Relaxed structures from a DFT study of a free-standing 3.13 nm thick (001) film of MoSi2 (I4/mmm); 24 atomic layers, both faces Si-terminated and cut 1.29 Å above the next Mo layer

They can include metastable forms, forms that only their symmetry keeps from distorting, and reference structures, such as a clean host or a free molecule. Many lattices were held, and may come from another functional.

A film (8 Mo and 16 Si atoms), relaxed in PBEsol:
24
Lattice="3.2033 0 0 0 3.2033 0 0 0 44.9" pbc="T T F"
Si 1.602 1.602 7.562
Mo 0 0 8.786
Si 1.602 1.602 10.059
Si 0 0 11.354
Mo 1.602 1.602 12.666
Si 0 0 13.949
Si 1.602 1.602 15.284
Mo 0 0 16.579
Si 1.602 1.602 17.868
Si 0 0 19.199
Mo 1.602 1.602 20.492
Si 0 0 21.784
Si 1.602 1.602 23.116
Mo 0 0 24.408
Si 1.602 1.602 25.701
Si 0 0 27.032
Mo 1.602 1.602 28.321
Si 0 0 29.616
Si 1.602 1.602 30.951
Mo 0 0 32.234
Si 1.602 1.602 33.546
Si 0 0 34.841
Mo 1.602 1.602 36.114
Si 0 0 37.338

A film (8 Mo and 16 Si atoms), relaxed in r2SCAN:
24
Lattice="3.2033 0 0 0 3.2033 0 0 0 44.9" pbc="T T F"
Si 1.602 1.602 7.563
Mo 0 0 8.785
Si 1.602 1.602 10.059
Si 0 0 11.357
Mo 1.602 1.602 12.666
Si 0 0 13.946
Si 1.602 1.602 15.287
Mo 0 0 16.58
Si 1.602 1.602 17.865
Si 0 0 19.202
Mo 1.602 1.602 20.493
Si 0 0 21.781
Si 1.602 1.602 23.119
Mo 0 0 24.407
Si 1.602 1.602 25.698
Si 0 0 27.035
Mo 1.602 1.602 28.32
Si 0 0 29.613
Si 1.602 1.602 30.954
Mo 0 0 32.234
Si 1.602 1.602 33.543
Si 0 0 34.841
Mo 1.602 1.602 36.115
Si 0 0 37.337
